Relaxed structures from a DFT study of the etch step (*Ge)2(*GeH)SiF + HF(g) + H2O(g) → (*Ge)2SiF2 + *GeH2 + H2O(g) (HF breaking the Si-Ge dimer bond, with H2O as the proton's relay; Ge in place of three of the site's Si neighbours) on Si(100)-(2×1), with one H on each dimer atom

They can include metastable forms and reference structures, such as a clean host or a free molecule. Learned potentials proposed many of the starting structures, and made any amorphous part.

A slab (FGe3H23Si53), relaxed in r2SCAN+rVV10 with the first 32 atoms held:
80
Lattice="10.8715 0 0 0 10.8715 0 0 0 22.5" pbc="T T F"
H 0.806 0.806 6.005
H 6.239 0.804 6
H 1.912 1.912 6.005
H 7.35 1.914 6
H 3.524 3.524 6.005
H 8.957 3.522 6
H 4.63 4.63 6.005
H 10.068 4.632 6
H 0.804 6.239 6
H 6.242 6.242 6.005
H 7.348 7.348 6.005
H 1.914 7.35 6
H 3.522 8.957 6
H 8.959 8.959 6.005
H 4.632 10.068 6
H 10.066 10.066 6.005
Si 0 0 6.928
Si 5.436 0 6.928
Si 2.718 2.718 6.928
Si 8.154 2.718 6.928
Si 0 5.436 6.928
Si 5.436 5.436 6.928
Si 2.718 8.154 6.928
Si 8.154 8.154 6.928
Si 4.077 1.359 8.287
Si 9.513 1.359 8.287
Si 1.359 4.077 8.287
Si 6.795 4.077 8.287
Si 4.077 6.795 8.287
Si 9.513 6.795 8.287
Si 1.359 9.513 8.287
Si 6.795 9.513 8.287
Si 8.129 0.025 9.644
Si 5.461 2.693 9.646
Si 10.85 2.742 9.643
Si 8.172 5.415 9.642
Si 2.698 5.455 9.646
Si 0.022 8.132 9.64
Si 5.411 8.175 9.643
Si 2.739 10.853 9.642
Si 1.361 1.364 10.922
Si 4.081 4.072 10.925
Si 6.79 6.793 10.922
Si 9.512 9.513 10.915
Si 6.796 1.358 11.091
Si 9.509 4.077 11.077
Si 1.358 6.796 11.076
Si 4.076 9.516 11.077
Si 10.87 0.002 12.231
Si 2.735 2.706 12.242
Si 5.448 5.419 12.242
Si 8.152 8.156 12.231
Si 8.165 2.716 12.488
Si 10.853 5.453 12.467
Si 2.7 8.173 12.467
Si 5.438 10.86 12.488
Si 9.589 1.273 13.729
Si 3.995 1.405 13.73
Si 6.748 4.158 13.73
Si 9.438 6.88 13.72
Si 6.88 9.436 13.729
Si 1.273 9.588 13.72
Ge 1.408 4.005 13.76
Ge 4.149 6.745 13.76
Si 10.365 8.66 14.946
Si 8.663 10.362 14.946
Si 2.211 0.481 14.954
Si 0.493 2.164 14.979
Ge 4.962 3.192 14.993
Si 3.234 4.92 14.984
Si 7.672 5.943 14.954
Si 5.99 7.66 14.979
H 2.598 0.088 16.341
H 8.066 5.555 16.341
H 10.748 8.276 16.336
H 8.282 10.743 16.338
H 0.111 2.535 16.372
H 5.354 2.799 16.424
H 5.619 8.041 16.372
F 2.832 5.322 16.492

A slab (FGe3H23Si53), relaxed in r2SCAN+rVV10 with the first 32 atoms held:
80
Lattice="10.8715 0 0 0 10.8715 0 0 0 25" pbc="T T F"
H 0.806 0.806 6.005
H 6.239 0.804 6
H 1.912 1.912 6.005
H 7.35 1.914 6
H 3.524 3.524 6.005
H 8.957 3.522 6
H 4.63 4.63 6.005
H 10.068 4.632 6
H 0.804 6.239 6
H 6.242 6.242 6.005
H 7.348 7.348 6.005
H 1.914 7.35 6
H 3.522 8.957 6
H 8.959 8.959 6.005
H 4.632 10.068 6
H 10.066 10.066 6.005
Si 0 0 6.928
Si 5.436 0 6.928
Si 2.718 2.718 6.928
Si 8.154 2.718 6.928
Si 0 5.436 6.928
Si 5.436 5.436 6.928
Si 2.718 8.154 6.928
Si 8.154 8.154 6.928
Si 4.077 1.359 8.287
Si 9.513 1.359 8.287
Si 1.359 4.077 8.287
Si 6.795 4.077 8.287
Si 4.077 6.795 8.287
Si 9.513 6.795 8.287
Si 1.359 9.513 8.287
Si 6.795 9.513 8.287
Si 8.129 0.024 9.644
Si 5.461 2.693 9.645
Si 10.85 2.742 9.643
Si 8.172 5.414 9.642
Si 2.698 5.455 9.646
Si 0.022 8.132 9.64
Si 5.412 8.175 9.643
Si 2.739 10.853 9.642
Si 1.361 1.364 10.922
Si 4.081 4.072 10.925
Si 6.79 6.793 10.922
Si 9.512 9.513 10.915
Si 6.796 1.358 11.091
Si 9.509 4.077 11.077
Si 1.358 6.795 11.076
Si 4.076 9.516 11.077
Si 10.87 0.002 12.231
Si 2.734 2.706 12.242
Si 5.448 5.419 12.242
Si 8.151 8.155 12.231
Si 8.165 2.716 12.488
Si 10.853 5.453 12.467
Si 2.7 8.172 12.467
Si 5.438 10.86 12.488
Si 9.589 1.274 13.729
Si 3.995 1.405 13.73
Si 6.749 4.158 13.73
Si 9.437 6.88 13.72
Si 6.88 9.436 13.729
Si 1.273 9.587 13.72
Ge 1.408 4.005 13.761
Ge 4.148 6.745 13.76
Si 10.365 8.66 14.946
Si 8.663 10.362 14.946
Si 2.211 0.481 14.954
Si 0.493 2.164 14.98
Ge 4.962 3.191 14.992
Si 3.234 4.919 14.985
Si 7.672 5.943 14.954
Si 5.989 7.66 14.979
H 2.598 0.088 16.341
H 8.065 5.556 16.341
H 10.748 8.277 16.336
H 8.283 10.743 16.338
H 0.112 2.534 16.373
H 5.354 2.799 16.423
H 5.618 8.041 16.373
F 2.833 5.321 16.492

A slab (F2Ge3H26OSi53), relaxed in r2SCAN+rVV10 with the first 32 atoms held:
85
Lattice="10.8715 0 0 0 10.8715 0 0 0 25" pbc="T T F"
H 0.806 0.806 6.005
H 6.239 0.804 6
H 1.912 1.912 6.005
H 7.35 1.914 6
H 3.524 3.524 6.005
H 8.957 3.522 6
H 4.63 4.63 6.005
H 10.068 4.632 6
H 0.804 6.239 6
H 6.242 6.242 6.005
H 7.348 7.348 6.005
H 1.914 7.35 6
H 3.522 8.957 6
H 8.959 8.959 6.005
H 4.632 10.068 6
H 10.066 10.066 6.005
Si 0 0 6.928
Si 5.436 0 6.928
Si 2.718 2.718 6.928
Si 8.154 2.718 6.928
Si 0 5.436 6.928
Si 5.436 5.436 6.928
Si 2.718 8.154 6.928
Si 8.154 8.154 6.928
Si 4.077 1.359 8.287
Si 9.513 1.359 8.287
Si 1.359 4.077 8.287
Si 6.795 4.077 8.287
Si 4.077 6.795 8.287
Si 9.513 6.795 8.287
Si 1.359 9.513 8.287
Si 6.795 9.513 8.287
Si 8.129 0.027 9.644
Si 5.462 2.695 9.646
Si 10.847 2.743 9.642
Si 8.169 5.415 9.643
Si 2.701 5.455 9.647
Si 0.024 8.133 9.64
Si 5.412 8.172 9.644
Si 2.74 10.849 9.641
Si 1.358 1.36 10.914
Si 4.087 4.077 10.929
Si 6.786 6.79 10.928
Si 9.512 9.514 10.912
Si 6.796 1.361 11.092
Si 9.504 4.077 11.076
Si 1.363 6.797 11.075
Si 4.077 9.512 11.078
Si 10.869 0.002 12.229
Si 2.735 2.699 12.226
Si 8.152 8.158 12.225
Si 5.448 5.419 12.264
Si 8.159 2.721 12.497
Si 10.849 5.457 12.456
Si 2.706 8.168 12.475
Si 5.441 10.857 12.483
Si 9.587 1.274 13.727
Si 3.996 1.404 13.716
Ge 1.406 4.002 13.732
Si 9.433 6.878 13.71
Si 6.879 9.432 13.725
Si 1.272 9.585 13.719
Si 6.753 4.166 13.76
Ge 4.159 6.756 13.79
Si 2.213 0.483 14.942
Si 10.363 8.655 14.937
Si 8.662 10.36 14.94
Si 0.498 2.167 14.966
Ge 4.952 3.183 14.997
Si 3.22 4.911 14.967
Si 7.69 5.951 14.98
Si 6.007 7.669 15.008
H 2.603 0.101 16.333
H 8.152 5.574 16.342
H 10.745 8.271 16.328
H 8.283 10.739 16.334
H 0.128 2.547 16.363
H 5.315 2.739 16.421
H 5.637 8.099 16.383
F 2.705 5.278 16.473
F 5.63 5.424 17.248
H 5.038 5.009 17.885
H 3.171 4.549 18.192
H 3.993 3.406 18.812
O 3.923 4.364 18.772

A slab (F2Ge3H26OSi53), relaxed in r2SCAN+rVV10 with the first 32 atoms held:
85
Lattice="10.8715 0 0 0 10.8715 0 0 0 25" pbc="T T F"
H 0.806 0.806 6.005
H 6.239 0.804 6
H 1.912 1.912 6.005
H 7.35 1.914 6
H 3.524 3.524 6.005
H 8.957 3.522 6
H 4.63 4.63 6.005
H 10.068 4.632 6
H 0.804 6.239 6
H 6.242 6.242 6.005
H 7.348 7.348 6.005
H 1.914 7.35 6
H 3.522 8.957 6
H 8.959 8.959 6.005
H 4.632 10.068 6
H 10.066 10.066 6.005
Si 0 0 6.928
Si 5.436 0 6.928
Si 2.718 2.718 6.928
Si 8.154 2.718 6.928
Si 0 5.436 6.928
Si 5.436 5.436 6.928
Si 2.718 8.154 6.928
Si 8.154 8.154 6.928
Si 4.077 1.359 8.287
Si 9.513 1.359 8.287
Si 1.359 4.077 8.287
Si 6.795 4.077 8.287
Si 4.077 6.795 8.287
Si 9.513 6.795 8.287
Si 1.359 9.513 8.287
Si 6.795 9.513 8.287
Si 8.129 0.026 9.643
Si 5.461 2.693 9.646
Si 10.848 2.743 9.642
Si 8.173 5.414 9.643
Si 2.7 5.455 9.647
Si 0.022 8.132 9.64
Si 5.412 8.173 9.643
Si 2.739 10.853 9.642
Si 1.358 1.363 10.92
Si 4.084 4.073 10.927
Si 6.791 6.791 10.923
Si 9.513 9.516 10.914
Si 6.798 1.36 11.092
Si 9.508 4.076 11.079
Si 1.359 6.795 11.075
Si 4.077 9.514 11.075
Si 10.869 0.003 12.233
Si 2.731 2.706 12.238
Si 5.458 5.412 12.249
Si 8.152 8.158 12.227
Si 8.166 2.716 12.495
Si 10.851 5.455 12.466
Si 2.699 8.174 12.466
Si 5.436 10.861 12.483
Si 9.591 1.273 13.734
Si 3.991 1.403 13.719
Si 6.755 4.154 13.749
Si 9.436 6.884 13.715
Si 6.885 9.445 13.724
Si 1.273 9.588 13.722
Ge 1.4 4.001 13.761
Ge 4.149 6.743 13.756
Si 10.365 8.658 14.946
Si 2.214 0.481 14.954
Si 0.493 2.161 14.989
Ge 4.966 3.17 14.993
Si 3.247 4.899 14.96
Si 7.685 5.943 14.964
Si 6 7.658 14.96
Si 8.665 10.363 14.953
H 2.609 0.087 16.337
H 10.751 8.269 16.333
H 8.279 10.739 16.343
H 0.116 2.537 16.38
H 5.313 2.772 16.428
H 8.089 5.593 16.354
H 5.625 8.056 16.356
F 2.879 5.3 16.499
H 4.399 5.433 17.702
H 5.553 6.445 17.728
F 7.115 3.756 17.918
H 6.429 4.412 17.977
O 5.295 5.57 18.035

A slab (F2Ge3H24Si53), relaxed in r2SCAN+rVV10 with the first 32 atoms held:
82
Lattice="10.8715 0 0 0 10.8715 0 0 0 25" pbc="T T F"
H 0.806 0.806 6.006
H 6.239 0.804 6
H 1.912 1.912 6.006
H 7.35 1.914 6
H 3.524 3.524 6.006
H 8.957 3.522 6
H 4.63 4.63 6.006
H 10.068 4.632 6
H 0.804 6.239 6
H 6.242 6.242 6.006
H 7.348 7.348 6.006
H 1.914 7.35 6
H 3.522 8.957 6
H 8.959 8.959 6.006
H 4.632 10.068 6
H 10.066 10.066 6.006
Si 0 0 6.928
Si 5.436 0 6.928
Si 2.718 2.718 6.928
Si 8.154 2.718 6.928
Si 0 5.436 6.928
Si 5.436 5.436 6.928
Si 2.718 8.154 6.928
Si 8.154 8.154 6.928
Si 4.077 1.359 8.287
Si 9.513 1.359 8.287
Si 1.359 4.077 8.287
Si 6.795 4.077 8.287
Si 4.077 6.795 8.287
Si 9.513 6.795 8.287
Si 1.359 9.513 8.287
Si 6.795 9.513 8.287
Si 8.129 0.025 9.644
Si 5.463 2.691 9.647
Si 10.869 2.735 9.644
Si 8.159 5.42 9.641
Si 2.695 5.459 9.647
Si 0.021 8.134 9.641
Si 5.419 8.156 9.644
Si 2.734 10.867 9.641
Si 4.08 4.074 10.922
Si 9.511 9.515 10.916
Si 1.386 1.382 10.96
Si 9.513 4.08 11.037
Si 6.772 6.768 10.96
Si 4.074 9.513 11.037
Si 6.796 1.358 11.093
Si 1.355 6.799 11.079
Si 0.001 0.007 12.233
Si 8.147 8.153 12.233
Si 2.774 2.738 12.296
Si 5.416 5.38 12.296
Si 10.825 5.45 12.443
Si 2.704 8.2 12.443
Si 8.19 2.734 12.454
Si 5.42 10.836 12.455
Si 9.585 1.283 13.717
Si 4.02 1.372 13.741
Si 6.782 4.134 13.74
Si 9.435 6.885 13.722
Si 6.871 9.441 13.717
Si 1.27 9.59 13.722
Ge 1.367 4.006 13.755
Ge 4.148 6.787 13.754
Si 10.352 8.674 14.943
Si 8.657 10.369 14.922
Si 2.21 0.479 14.96
Si 0.483 2.157 14.987
Si 7.675 5.944 14.96
Si 5.996 7.671 14.987
Ge 5.582 2.572 15.088
Si 2.628 5.526 15.059
H 6.626 1.529 15.516
F 1.592 6.562 15.709
H 2.587 0.086 16.349
F 3.311 4.844 16.329
H 8.068 5.567 16.349
H 8.291 10.735 16.322
H 0.101 2.532 16.38
H 4.999 3.155 16.367
H 5.622 8.053 16.379
H 10.682 8.344 16.355

A slab (F2Ge3H24Si53), relaxed in r2SCAN+rVV10 with the first 32 atoms held:
82
Lattice="10.8715 0 0 0 10.8715 0 0 0 25" pbc="T T F"
H 0.806 0.806 6.005
H 6.239 0.804 6
H 1.912 1.912 6.005
H 7.35 1.914 6
H 3.524 3.524 6.005
H 8.957 3.522 6
H 4.63 4.63 6.005
H 10.068 4.632 6
H 0.804 6.239 6
H 6.242 6.242 6.005
H 7.348 7.348 6.005
H 1.914 7.35 6
H 3.522 8.957 6
H 8.959 8.959 6.005
H 4.632 10.068 6
H 10.066 10.066 6.005
Si 0 0 6.928
Si 5.436 0 6.928
Si 2.718 2.718 6.928
Si 8.154 2.718 6.928
Si 0 5.436 6.928
Si 5.436 5.436 6.928
Si 2.718 8.154 6.928
Si 8.154 8.154 6.928
Si 4.077 1.359 8.287
Si 9.513 1.359 8.287
Si 1.359 4.077 8.287
Si 6.795 4.077 8.287
Si 4.077 6.795 8.287
Si 9.513 6.795 8.287
Si 1.359 9.513 8.287
Si 6.795 9.513 8.287
Si 8.129 0.025 9.644
Si 5.463 2.691 9.647
Si 10.868 2.735 9.644
Si 8.159 5.42 9.64
Si 2.695 5.459 9.647
Si 0.021 8.133 9.641
Si 5.418 8.156 9.644
Si 2.733 10.866 9.64
Si 4.08 4.074 10.922
Si 9.511 9.515 10.916
Si 1.385 1.382 10.959
Si 9.513 4.08 11.037
Si 6.772 6.768 10.959
Si 4.073 9.512 11.037
Si 6.796 1.357 11.092
Si 1.355 6.798 11.08
Si 0.002 0.007 12.233
Si 8.147 8.153 12.232
Si 2.774 2.737 12.295
Si 5.417 5.379 12.297
Si 10.826 5.45 12.443
Si 2.704 8.199 12.445
Si 8.19 2.733 12.454
Si 5.419 10.835 12.453
Si 9.585 1.283 13.717
Si 4.02 1.371 13.739
Si 6.783 4.132 13.74
Si 9.435 6.885 13.721
Si 6.87 9.44 13.716
Si 1.269 9.59 13.724
Ge 1.367 4.004 13.754
Ge 4.149 6.784 13.758
Si 10.349 8.675 14.944
Si 8.654 10.37 14.921
Si 2.211 0.479 14.96
Si 0.484 2.157 14.988
Si 7.676 5.944 14.96
Si 5.998 7.67 14.988
Ge 5.57 2.582 15.089
Si 2.619 5.531 15.059
H 6.605 1.546 15.555
F 1.573 6.576 15.682
H 2.589 0.087 16.349
H 4.962 3.189 16.345
H 8.072 5.567 16.348
H 8.287 10.737 16.32
H 0.101 2.532 16.379
F 3.276 4.867 16.352
H 5.624 8.054 16.38
H 10.676 8.346 16.357
